Relaxed surfaces of TaWFe6 (R-3m)

Miller indices refer to the conventional cell with roughly a = 4.8 Å, c = 46.8 Å. A slab's termination, or an adsorbate's site, needn't be the most stable one. Unless it was free, the lattice is the bulk crystal's, which may come from another functional.

A (0001) slab (18 Fe, 3 Ta and 3 W atoms, net moment 43.9 μB), relaxed in r2SCAN with the first 11 atoms held:
24
Lattice="4.7746 0 0 -2.3873 4.1349 0 0 0 28.6687" pbc="T T F"
Fe 2.387 1.378 11.395
Ta 0 0 11.904
Fe -1.182 2.074 13.334
Fe 1.182 2.074 13.334
Fe 0 4.122 13.334
Ta 0 0 15.34
Fe 2.387 1.378 15.347
Fe 0 2.757 15.332
Fe 2.387 0.013 17.345
Fe 1.205 2.061 17.345
Fe 3.569 2.061 17.345
Fe 0 0 7.319
Fe 2.387 1.378 7.294
W 0 2.757 8.145
Fe 1.184 0.684 9.416
Fe 3.59 0.684 9.416
Fe 2.387 2.767 9.416
W 0 2.757 10.885
Ta 0 0 18.762
Fe 0 2.757 19.302
W 2.387 1.378 19.777
Fe 0 1.361 21.241
Fe -1.209 3.455 21.241
Fe 1.209 3.455 21.241

A (10-11) slab (54 Fe, 9 Ta and 9 W atoms, net moment 126.4 μB), relaxed in r2SCAN with the first 26 atoms held:
72
Lattice="4.7746 0 0 -2.3873 15.8121 0 0 0 26.9136" pbc="T T F"
Fe 2.387 12.123 11.225
Fe 2.387 8.193 11.569
Ta 2.387 3.783 11.955
Fe 0 2.357 12.067
Fe -1.185 10.256 12.085
Fe 1.185 10.256 12.085
Ta 2.387 0.36 12.255
Fe 1.202 6.277 12.424
Fe 3.572 6.277 12.424
Fe 2.387 14.176 12.442
Ta 0 12.75 12.554
Fe 0 8.34 12.94
Fe 0 4.41 13.284
Fe 0 0.473 13.628
W 2.387 11.819 14.019
Fe 1.205 2.539 14.146
Fe 3.569 2.539 14.146
Fe 0 10.435 14.13
W 2.387 8.447 14.314
Fe 0 6.458 14.498
Fe -1.205 14.355 14.482
Fe 1.205 14.355 14.482
W 2.387 5.075 14.609
Fe 2.387 0.608 15
Fe 0 12.483 15.344
Fe 0 8.553 15.688
Fe 0 7.997 7.675
Fe 2.387 1.764 7.844
Ta 0 3.295 8.035
Fe -1.176 10.155 7.955
Fe 1.176 10.155 7.955
Fe 1.157 5.875 8.205
Fe 3.618 5.875 8.205
Fe 0 13.824 8.198
Ta 0 0.035 8.502
Ta 2.387 12.531 8.575
Fe 2.387 8.022 8.771
Fe 2.387 3.97 9.027
Fe 2.387 0.088 9.496
W 0 11.535 9.926
Fe 1.201 2.149 10.05
Fe 3.573 2.149 10.05
Fe 2.387 10.081 9.971
Fe 2.387 6.06 10.315
W 0 7.452 10.253
Fe -1.167 13.989 10.374
Fe 1.167 13.989 10.374
W 0 4.658 10.494
Fe 0 0.235 10.919
Ta 0 4.119 16.055
Fe -1.229 10.647 16.166
Fe 1.229 10.647 16.166
Fe 2.387 2.714 16.261
Ta 0 0.767 16.398
Fe 1.193 6.653 16.525
Fe 3.581 6.653 16.525
Fe 0 14.549 16.59
Ta 2.387 13.086 16.703
Fe 2.387 8.707 16.991
Fe 2.387 4.832 17.526
Fe 2.387 0.82 17.871
W 0 9.163 17.974
W 0 12.07 18.087
Fe 1.157 2.934 18.366
Fe 3.617 2.934 18.366
W 0 5.489 18.409
Fe 2.387 10.631 18.377
Fe -1.212 14.609 18.631
Fe 1.212 14.609 18.631
Fe 2.387 7.048 18.68
Fe 0 0.906 19.107
Fe 2.387 12.677 19.464

A (10-14) slab (54 Fe, 9 Ta and 9 W atoms, net moment 125.3 μB), relaxed in r2SCAN with the first 24 atoms held:
72
Lattice="4.7746 0 0 0 16.6889 0 0 0 25.9412" pbc="T T F"
Fe 2.387 1.446 11.353
W 0 5.612 11.355
Fe 2.387 9.779 11.357
Ta 0 13.957 11.355
Fe 2.387 3.731 12.024
Fe 2.387 12.069 12.03
W 0 2.418 12.473
Ta 0 10.714 12.49
Fe 2.387 6.055 12.66
Fe 1.185 8.182 12.651
Fe 3.59 8.182 12.651
Fe 2.387 14.405 12.658
Fe 1.182 16.535 12.65
Fe 3.592 16.535 12.65
Fe 1.202 4.409 13.961
Fe 3.572 4.409 13.961
Fe 0 6.536 13.952
Fe 1.205 12.745 13.962
Fe 3.569 12.745 13.962
Fe 0 14.875 13.954
Ta 2.387 1.877 14.123
W 2.387 10.173 14.139
Fe 0 0.522 14.583
Fe 0 8.86 14.588
Fe 0 0.203 7.382
Fe 0 8.578 7.413
Fe 0 2.413 7.984
Fe 0 10.793 8.036
Ta 2.387 12.538 7.984
W 2.387 3.587 8.077
W 2.387 1.028 8.599
Ta 2.387 9.413 8.631
Fe 1.183 15.197 8.634
Fe 3.591 15.197 8.634
Fe 1.171 6.897 8.662
Fe 3.604 6.897 8.662
Fe 0 4.764 8.862
Fe 0 13.098 8.87
Fe 2.387 5.265 9.996
Fe 1.156 3.045 10.108
Fe 3.619 3.045 10.108
Fe 1.162 11.377 10.093
Fe 3.613 11.377 10.093
Fe 2.387 13.563 10.125
Ta 0 0.504 10.184
W 0 8.795 10.231
Fe 2.387 15.865 10.646
Fe 2.387 7.505 10.651
W 2.387 7.543 15.082
Fe 0 2.802 15.227
Fe 0 11.138 15.245
Ta 2.387 15.426 15.268
Fe 0 5.126 15.939
Fe 0 13.511 15.934
W 2.387 3.819 16.209
Ta 2.387 12.181 16.227
Fe 1.227 1.233 16.647
Fe 3.548 1.233 16.647
Fe 0 7.41 16.649
Fe 1.224 9.606 16.705
Fe 3.551 9.606 16.705
Fe 0 15.785 16.734
W 0 11.628 17.744
Ta 0 3.196 17.813
Fe 2.387 7.743 17.773
Fe 1.246 5.542 17.923
Fe 3.528 5.542 17.923
Fe 2.387 16.181 17.887
Fe 1.241 13.957 17.956
Fe 3.534 13.957 17.956
Fe 2.387 2.846 18.49
Fe 2.387 11.275 18.562

A (01-12) slab (54 Fe, 9 Ta and 9 W atoms, net moment 127.6 μB), relaxed in r2SCAN with the first 24 atoms held:
72
Lattice="4.7746 0 0 0 15.9913 0 0 0 26.3559" pbc="T T F"
Fe 2.387 7.032 11.523
Fe 0 15.034 11.524
Fe 1.202 4.96 11.855
Fe 3.572 4.96 11.855
Fe 1.182 12.948 11.852
Fe 3.592 12.948 11.852
Fe 0 2.935 12.205
Fe 2.387 10.918 12.203
Fe 1.205 0.905 12.556
Fe 3.569 0.905 12.556
Fe 1.185 8.893 12.553
Fe 3.59 8.893 12.553
Fe 0 6.821 12.885
Fe 2.387 14.811 12.884
Ta 0 11.182 13.648
W 2.387 3.236 13.657
Fe 0 4.601 13.906
Fe 2.387 12.588 13.908
W 2.387 6.57 14.241
Ta 0 14.566 14.241
Fe 2.387 0.552 14.573
Fe 0 8.539 14.575
Ta 0 1.959 14.833
W 2.387 9.904 14.824
Fe 2.387 15.815 7.485
Fe 0 7.789 7.622
Fe 1.172 5.679 7.737
Fe 3.603 5.679 7.737
Fe 1.223 13.72 7.769
Fe 3.551 13.72 7.769
Fe 2.387 3.618 8.041
Fe 0 11.635 8.018
Fe 1.212 1.636 8.518
Fe 3.562 1.636 8.518
Fe 1.167 9.658 8.59
Fe 3.607 9.658 8.59
Fe 0 15.557 8.75
Fe 2.387 7.549 8.822
W 0 3.929 9.522
Ta 2.387 11.944 9.552
Fe 2.387 5.285 9.791
Fe 0 13.312 9.793
W 0 6.674 10.062
Ta 2.387 15.268 10.173
Fe 0 1.243 10.511
Fe 2.387 9.255 10.531
Ta 2.387 2.681 10.752
W 0 10.695 10.77
Fe 0 6.324 15.607
Fe 2.387 14.32 15.581
Fe 1.218 4.251 15.904
Fe 3.557 4.251 15.904
Fe 1.192 12.238 15.939
Fe 3.582 12.238 15.939
Fe 2.387 2.244 16.291
Fe 0 10.234 16.269
Fe 1.175 0.193 16.631
Fe 3.6 0.193 16.631
Fe 1.211 8.167 16.651
Fe 3.564 8.167 16.651
Fe 0 14.088 17.018
Fe 2.387 6.114 17.113
W 0 2.509 17.678
Ta 2.387 10.521 17.658
W 0 5.245 17.922
Ta 2.387 13.847 17.95
Fe 2.387 3.936 18.214
Fe 0 11.96 18.188
W 0 9.253 18.59
Ta 2.387 1.253 18.687
Fe 0 15.814 18.711
Fe 2.387 7.992 18.786
